Relaxed structures: Ia-3 Lu2O3(110) on F-43m BeSe(110)

1 cell of Lu2O3(110) on 4 of BeSe(110), with [1-11] along [1-1-1]; the film is strained by +0.7% and +0.7% in the plane and −0.5% along its normal. The learned potential PET-MAD placed the film on the substrate, for up to three pairs of terminations. DFT then relaxed up to 6 Å on each side of the interface, with the rest of the substrate held and the rest of the film rigid, and the same atoms of each slab alone.

The interface (40 Be, 40 Lu, 60 O and 40 Se atoms), relaxed in r2SCAN+rVV10:
180
Lattice="7.291 5.1555 0 -7.291 5.1555 0 0 0 48" pbc="T T F"
Se 0.002 1.208 6.559
Se -3.643 6.363 6.559
Se 0.002 6.363 6.559
Se 3.648 6.363 6.559
Be -1.821 2.209 7.107
Be 1.825 2.209 7.107
Be -1.821 7.365 7.107
Be 1.825 7.365 7.107
Be 0.003 0.011 8.437
Be -3.643 5.167 8.437
Be 0.003 5.167 8.437
Be 3.648 5.167 8.437
Se -5.467 3.871 8.499
Se -1.821 3.871 8.499
Se 1.824 3.871 8.499
Se 5.47 3.871 8.499
Se 0.001 1.28 10.307
Be -1.821 2.573 10.328
Be 1.824 2.573 10.328
Se -3.645 6.436 10.307
Se 0.001 6.436 10.307
Se 3.646 6.436 10.307
Be -1.821 7.729 10.328
Be 1.824 7.729 10.328
Be 0 0 12.128
Se -5.468 3.867 12.128
Se -1.823 3.867 12.128
Se 1.823 3.867 12.128
Se 5.468 3.867 12.128
Be -3.646 5.155 12.128
Be 0 5.155 12.128
Be 3.645 5.155 12.128
Se 0 1.289 13.951
Be -1.823 2.578 13.951
Be 1.823 2.578 13.951
Se -3.646 6.444 13.951
Se 0 6.444 13.951
Se 3.645 6.444 13.951
Be -1.823 7.733 13.951
Be 1.823 7.733 13.951
Be 0 0 15.773
Se -5.468 3.867 15.773
Se -1.823 3.867 15.773
Se 1.823 3.867 15.773
Se 5.468 3.867 15.773
Be -3.646 5.155 15.773
Be 0 5.155 15.773
Be 3.645 5.155 15.773
Se 0 1.289 17.596
Be -1.823 2.578 17.596
Be 1.823 2.578 17.596
Se -3.646 6.444 17.596
Se 0 6.444 17.596
Se 3.645 6.444 17.596
Be -1.823 7.733 17.596
Be 1.823 7.733 17.596
Se -5.466 3.875 19.393
Se -1.824 3.872 19.387
Se 1.822 3.874 19.391
Se 5.469 3.883 19.39
Be -3.656 5.167 19.439
Be -0.002 5.152 19.413
Be 3.648 5.158 19.431
Be 0.01 0.014 19.461
Be -1.792 2.539 21.146
Be 1.834 7.694 21.146
Be 1.811 2.648 21.224
Se -0.023 6.46 21.217
Be -1.848 7.716 21.154
Se -3.68 6.444 21.303
Se 3.677 6.433 21.275
Se 0.032 1.27 21.371
Se -1.8 3.862 22.902
Se 1.801 4.021 22.992
Se -1.84 8.95 22.966
Se 1.849 8.895 22.984
Be -3.626 5.032 23.187
Be -0.094 5.272 23.163
Be 3.72 5.149 23.27
Be -0.001 10.036 23.347
O -0.187 6.073 24.543
O -3.605 5.667 24.595
O 3.803 5.97 24.667
O -0.02 0.391 24.752
Lu -1.533 1.968 24.791
Lu 1.827 1.788 24.851
Lu 1.807 6.838 24.865
Lu -2.128 7.227 25.118
O 0.214 2.918 25.454
O 3.335 2.998 25.462
O 1.866 8.4 26.275
O -2.195 3.101 26.412
Lu -0.255 4.64 26.42
Lu -3.7 4.64 26.597
Lu 3.643 4.619 26.626
O -1.653 8.847 26.562
O 1.659 5.671 26.679
Lu 0.243 9.786 26.838
O -5.345 6.014 26.878
O -1.951 5.99 26.913
Lu 2.038 7.245 28.206
O 3.372 3.222 28.305
O -0.005 3.683 28.304
O 3.912 6.02 28.372
Lu -1.875 7.603 28.435
O -0.371 0.854 28.467
Lu -1.882 2.423 28.46
Lu 1.523 2.098 28.622
O -3.795 3.665 28.585
O 0.205 8.373 28.58
O -1.81 6.023 29.906
Lu 3.344 4.676 29.987
O 1.592 6.126 29.988
O -5.365 5.68 30.139
Lu -0.061 4.683 30.224
Lu -0.059 9.835 30.225
O -2.049 8.838 30.314
O -1.712 3.237 30.461
O 1.685 3.339 30.542
Lu -3.465 4.687 30.463
Lu -1.645 7.262 31.788
O -0.305 0.991 31.856
O 3.675 5.697 31.869
O 0.273 8.492 31.947
Lu 1.758 1.761 32.028
Lu 1.761 6.919 32.025
O -4.04 3.344 32.103
O -0.154 5.701 32.185
O -3.469 6.148 32.194
Lu -2.124 2.103 32.263
O 1.838 3.347 33.507
O -2.042 8.391 33.594
Lu -0.297 9.837 33.589
O -1.72 3.676 33.739
Lu -3.706 4.684 33.827
Lu 3.588 4.682 33.828
O -5.694 5.691 33.916
Lu 0.179 4.682 34.065
O 5.334 6.018 34.146
O 1.926 6.125 34.06
Lu 2.005 2.107 35.391
O -3.941 3.214 35.458
O 0.033 8.815 35.469
Lu -1.878 2.448 35.627
O -3.374 6.02 35.552
Lu -1.881 7.598 35.63
O -0.393 6.023 35.708
O 0.186 3.215 35.796
O 3.494 3.668 35.786
Lu 1.525 7.255 35.864
O 5.475 6.018 37.105
Lu -3.955 4.687 37.218
O -5.684 6.146 37.206
Lu -0.063 4.697 37.444
O 1.923 5.68 37.367
Lu -0.054 9.832 37.425
O -2.048 3.687 37.517
Lu 3.844 4.688 37.654
O -1.711 8.373 37.706
O 1.682 8.475 37.786
Lu -1.637 2.158 39.042
O 0.256 3.347 39.135
O -3.604 5.745 39.09
O -0.31 6.15 39.138
Lu 1.767 1.807 39.29
O -0.132 0.548 39.368
O 3.308 3.374 39.391
O 3.825 6.146 39.43
Lu 1.744 6.904 39.383
Lu -2.071 7.332 39.7
O 1.805 8.535 40.746
O -2.066 3.284 40.776
Lu -0.382 4.732 40.788
Lu 3.597 4.738 40.928
Lu -3.68 4.745 40.96
O 1.623 5.378 41.137
O -1.721 9.046 41.11
Lu 0.283 9.856 41.128
O -5.428 6.13 41.28
O -1.987 5.98 41.365

The strained slab of Ia-3 Lu2O3(110) alone (40 Lu and 60 O atoms), relaxed in r2SCAN+rVV10:
100
Lattice="7.291 5.1555 0 -7.291 5.1555 0 0 0 30.24" pbc="T T F"
O -3.719 5.662 6.831
Lu -1.541 2.007 6.92
O 0.192 3.249 6.939
O -0.263 6.381 6.87
Lu 1.787 1.74 7.111
O 3.8 6.261 7.055
Lu 1.755 6.864 7.118
O -0.143 0.557 7.18
O 3.263 3.2 7.235
Lu -2.216 7.154 7.281
Lu -0.291 4.688 8.411
O 1.837 8.47 8.394
O -2.036 3.214 8.538
Lu -3.716 4.651 8.717
Lu 3.648 4.672 8.651
O -1.714 8.809 8.684
O 1.635 5.684 8.813
Lu 0.171 9.802 8.997
O -2.017 6.005 9.058
O -5.359 6.078 9.056
Lu 2.034 7.25 10.348
O 3.35 3.241 10.386
O 0.027 3.701 10.366
O 3.913 6.035 10.478
O -0.383 0.872 10.63
Lu -1.872 2.447 10.572
Lu -1.899 7.616 10.558
O -3.795 3.653 10.713
O 0.188 8.362 10.726
Lu 1.521 2.13 10.791
O -1.804 6.03 12.026
Lu 3.349 4.683 12.107
O 1.598 6.133 12.108
Lu -0.055 4.69 12.344
O -5.359 5.687 12.258
Lu -0.053 9.842 12.345
O -2.044 8.845 12.433
O -1.706 3.244 12.581
Lu -3.459 4.693 12.583
O 1.69 3.345 12.662
Lu -1.639 7.268 13.908
O -0.3 0.998 13.976
O 3.681 5.704 13.988
Lu 1.763 1.768 14.147
Lu 1.766 6.926 14.145
O 0.278 8.499 14.066
O -4.035 3.35 14.222
O -0.148 5.708 14.305
O -3.463 6.155 14.314
Lu -2.118 2.11 14.382
O 1.844 3.353 15.626
O -2.037 8.398 15.713
Lu -0.291 9.844 15.708
O -1.714 3.682 15.858
Lu -3.7 4.69 15.946
Lu 3.593 4.688 15.947
O -5.688 5.698 16.035
Lu 0.184 4.688 16.184
O 1.931 6.132 16.18
O 5.34 6.024 16.265
Lu 2.011 2.114 17.511
O -3.935 3.221 17.578
O 0.038 8.822 17.588
Lu -1.873 2.455 17.746
O -3.368 6.026 17.672
Lu -1.875 7.605 17.749
O -0.388 6.03 17.827
O 0.192 3.222 17.916
O 3.499 3.675 17.905
Lu 1.53 7.262 17.983
O 5.481 6.025 19.224
Lu -3.949 4.693 19.337
O -5.678 6.152 19.325
O 1.928 5.687 19.487
Lu -0.048 9.839 19.544
O -2.043 3.694 19.636
Lu -0.058 4.704 19.563
Lu 3.849 4.694 19.773
O -1.706 8.38 19.826
O 1.688 8.482 19.905
Lu -1.632 2.165 21.161
O -3.598 5.752 21.21
O 0.261 3.354 21.254
O -0.304 6.157 21.258
Lu 1.773 1.814 21.409
O -0.127 0.555 21.488
O 3.314 3.381 21.511
O 3.83 6.153 21.55
Lu 1.749 6.911 21.502
Lu -2.066 7.339 21.819
O -2.06 3.291 22.895
Lu -0.377 4.739 22.907
O 1.81 8.542 22.866
Lu 3.603 4.745 23.047
Lu -3.675 4.752 23.08
O -1.716 9.053 23.229
Lu 0.288 9.862 23.247
O 1.629 5.385 23.256
O -5.423 6.137 23.4
O -1.981 5.987 23.485

The interface (40 Be, 40 Lu, 60 O and 40 Se atoms), relaxed in r2SCAN+rVV10:
180
Lattice="7.291 5.1555 0 -7.291 5.1555 0 0 0 48" pbc="T T F"
Se 0.002 1.208 6.545
Se -3.643 6.363 6.545
Se 0.002 6.363 6.545
Se 3.648 6.363 6.545
Be -1.821 2.209 7.093
Be 1.825 2.209 7.093
Be -1.821 7.365 7.093
Be 1.825 7.365 7.093
Be 0.003 0.011 8.423
Be -3.643 5.167 8.423
Be 0.003 5.167 8.423
Be 3.648 5.167 8.423
Se -5.467 3.871 8.485
Se -1.821 3.871 8.485
Se 1.824 3.871 8.485
Se 5.47 3.871 8.485
Se 0.001 1.28 10.292
Be -1.821 2.573 10.314
Be 1.824 2.573 10.314
Se -3.645 6.436 10.292
Se 0.001 6.436 10.292
Se 3.646 6.436 10.292
Be -1.821 7.729 10.314
Be 1.824 7.729 10.314
Be 0 0 12.114
Se -5.468 3.867 12.114
Se -1.823 3.867 12.114
Se 1.823 3.867 12.114
Se 5.468 3.867 12.114
Be -3.646 5.155 12.114
Be 0 5.155 12.114
Be 3.645 5.155 12.114
Se 0 1.289 13.937
Be -1.823 2.578 13.937
Be 1.823 2.578 13.937
Se -3.646 6.444 13.937
Se 0 6.444 13.937
Se 3.645 6.444 13.937
Be -1.823 7.733 13.937
Be 1.823 7.733 13.937
Be 0 0 15.759
Se -5.468 3.867 15.759
Se -1.823 3.867 15.759
Se 1.823 3.867 15.759
Se 5.468 3.867 15.759
Be -3.646 5.155 15.759
Be 0 5.155 15.759
Be 3.645 5.155 15.759
Se 0 1.289 17.582
Be -1.823 2.578 17.582
Be 1.823 2.578 17.582
Se -3.646 6.444 17.582
Se 0 6.444 17.582
Se 3.645 6.444 17.582
Be -1.823 7.733 17.582
Be 1.823 7.733 17.582
Be -0.01 0.009 19.434
Se -1.815 3.869 19.392
Se 1.822 3.873 19.372
Se 5.465 3.872 19.38
Be -3.654 5.13 19.358
Be 0.012 5.162 19.419
Be 3.651 5.173 19.433
Se 1.816 9.019 19.401
Be -1.779 7.692 21.14
Be -1.81 2.588 21.209
Be 1.737 2.607 21.179
Se -3.686 6.467 21.176
Be 1.835 7.696 21.193
Se -0.026 1.256 21.32
Se 0.023 6.436 21.254
Se 3.673 6.434 21.294
Be -3.664 4.786 22.5
Se 1.777 3.894 22.936
Se -1.802 3.96 23.041
Se -1.833 8.837 22.967
Se 1.829 8.963 23.091
Be 3.674 5.005 23.217
Be -0.097 10.123 23.248
Be 0.076 5.291 23.304
O -0.146 0.46 24.643
O 3.739 5.697 24.592
O 0.099 6.068 24.673
Lu 1.516 1.897 24.884
Lu -1.847 1.913 25.089
Lu -1.907 6.969 25.097
Lu 2.095 7.016 25.255
O 3.455 2.591 25.357
O -3.482 3.035 25.606
O -0.042 2.997 25.602
Lu 3.841 4.364 26.483
O -2.069 5.501 26.629
O -5.473 5.917 26.664
O -1.508 8.291 26.664
Lu -0.024 4.733 26.763
Lu -0.027 9.905 26.772
O 2.022 5.539 26.866
O 5.371 5.913 26.931
O 1.422 8.31 26.902
Lu -3.943 4.39 27.074
O 0.05 3.202 28.317
O 3.459 3.306 28.35
Lu -2.102 6.983 28.367
Lu 1.781 1.85 28.588
O -3.531 2.823 28.564
Lu 1.79 6.98 28.599
O -0.183 5.982 28.665
O 0.123 0.389 28.82
Lu -1.614 1.835 28.826
O -3.752 5.673 28.928
Lu 0.209 4.407 30.157
O -1.763 8.009 30.235
O 1.554 8.455 30.224
O 2.121 5.65 30.318
Lu -3.674 4.065 30.393
Lu 3.614 4.071 30.395
O 5.101 5.646 30.473
O 1.698 2.845 30.552
O -1.61 3.298 30.562
Lu -0.272 9.57 30.63
O -3.606 5.646 31.875
O -0.204 5.543 31.957
Lu 1.548 6.993 31.956
O 0.13 0.833 32.108
Lu -1.855 1.834 32.195
Lu -1.857 6.986 32.193
O -3.845 2.831 32.283
Lu 2.03 1.827 32.433
O 3.783 3.277 32.431
O -0.111 8.331 32.512
Lu -3.441 4.408 33.758
O 5.19 5.523 33.826
O 1.879 5.973 33.838
O -1.523 3.177 33.916
Lu -0.036 4.75 33.994
Lu -0.038 9.908 33.997
O 1.454 3.17 34.072
Lu 3.371 4.411 34.232
O -5.265 5.521 34.164
O -1.95 5.968 34.154
O 0.042 8.323 35.476
Lu -2.093 1.832 35.558
O -3.838 3.278 35.563
O 3.775 2.838 35.708
Lu 1.789 1.83 35.796
Lu 1.792 6.988 35.797
O -0.199 0.823 35.885
O 0.13 5.545 36.029
Lu -1.617 6.988 36.034
O 3.538 5.652 36.115
O -1.746 2.862 37.442
O 1.548 3.328 37.427
Lu 0.21 9.54 37.383
O -5.166 5.65 37.533
Lu -3.681 4.069 37.596
Lu 3.633 4.073 37.614
O -2.186 5.649 37.684
Lu -0.291 4.433 37.821
O 1.705 7.962 37.807
O -1.617 8.437 37.78
O -0.197 0.43 39.131
O 3.741 5.678 39.119
Lu 1.571 1.869 39.188
O 0.102 6 39.376
Lu -1.841 1.874 39.483
O 3.442 2.879 39.5
Lu -1.921 7.002 39.56
O -3.513 3.338 39.65
O -0.092 3.207 39.787
Lu 2.02 6.998 39.804
Lu 3.943 4.537 40.935
O -5.404 6.004 41.035
O -1.536 8.481 40.984
Lu -0.019 4.802 41.091
Lu -0.045 9.949 41.109
O -2.049 5.429 41.198
Lu -4.009 4.53 41.299
O 1.546 8.438 41.288
O 1.991 5.307 41.366
O 5.439 6.046 41.386

The strained slab of Ia-3 Lu2O3(110) alone (40 Lu and 60 O atoms), relaxed in r2SCAN+rVV10:
100
Lattice="7.291 5.1555 0 -7.291 5.1555 0 0 0 30.24" pbc="T T F"
O 3.742 5.684 6.838
O -0.129 0.412 6.908
Lu 1.445 1.822 7.059
O 3.454 2.628 7.13
O 0.119 6.299 7.084
Lu -1.878 1.763 7.232
Lu -1.852 6.949 7.264
O -3.475 3.2 7.427
Lu 2.127 6.928 7.412
O -0.07 3.124 7.459
Lu 3.82 4.343 8.504
O -2.092 5.531 8.724
Lu -0.015 4.772 8.804
O -5.44 5.957 8.793
O -1.568 8.302 8.788
Lu -0.025 9.867 8.884
O 2.045 5.518 9.03
O 1.49 8.326 9.022
Lu -3.924 4.358 9.126
O 5.355 5.91 9.076
O 0.057 3.186 10.368
O 3.445 3.268 10.443
Lu -2.118 6.975 10.493
O -3.511 2.819 10.628
Lu 1.787 1.835 10.721
Lu 1.792 6.973 10.709
O -0.186 5.981 10.763
O 0.13 0.384 10.938
Lu -1.599 1.828 10.935
O -3.747 5.643 11.021
Lu 0.21 4.402 12.256
O -1.763 8.005 12.334
O 1.555 8.45 12.323
O 2.122 5.645 12.417
Lu -3.674 4.061 12.491
Lu 3.615 4.066 12.494
O 5.102 5.642 12.572
O 1.698 2.841 12.651
O -1.609 3.294 12.661
Lu -0.271 9.565 12.728
O -3.606 5.641 13.974
O -0.203 5.538 14.056
Lu 1.548 6.988 14.055
O 0.131 0.829 14.207
Lu -1.854 1.829 14.293
Lu -1.856 6.982 14.292
O -3.845 2.826 14.382
Lu 2.031 1.823 14.531
O 3.784 3.272 14.529
O -0.111 8.326 14.61
Lu -3.44 4.403 15.856
O 5.19 5.518 15.924
O 1.88 5.968 15.937
O -1.522 3.172 16.015
Lu -0.035 4.746 16.093
Lu -0.038 9.903 16.095
O 1.455 3.166 16.171
Lu 3.372 4.406 16.33
O -5.264 5.516 16.263
O -1.949 5.964 16.253
O 0.043 8.318 17.575
Lu -2.092 1.827 17.657
O -3.838 3.273 17.662
O 3.776 2.833 17.807
Lu 1.79 1.826 17.895
Lu 1.792 6.983 17.895
O -0.198 0.818 17.983
O 0.13 5.54 18.128
Lu -1.617 6.983 18.132
O 3.539 5.647 18.213
O -1.746 2.858 19.541
O 1.548 3.323 19.526
Lu 0.21 9.535 19.482
O -5.165 5.645 19.632
Lu -3.681 4.064 19.695
Lu 3.634 4.068 19.713
O -2.185 5.644 19.783
Lu -0.29 4.429 19.92
O 1.706 7.957 19.905
O -1.616 8.432 19.879
O -0.196 0.425 21.23
O 3.742 5.673 21.218
Lu 1.571 1.864 21.287
O 0.102 5.996 21.474
Lu -1.84 1.87 21.582
O 3.442 2.875 21.599
O -3.513 3.333 21.749
Lu -1.92 6.998 21.659
O -0.092 3.203 21.885
Lu 2.02 6.994 21.903
Lu 3.944 4.532 23.034
O -5.403 5.999 23.134
O -1.536 8.476 23.083
Lu -0.018 4.798 23.19
Lu -0.044 9.944 23.207
O -2.048 5.424 23.297
Lu -4.008 4.526 23.398
O 1.547 8.433 23.387
O 1.992 5.302 23.465
O 5.44 6.041 23.485
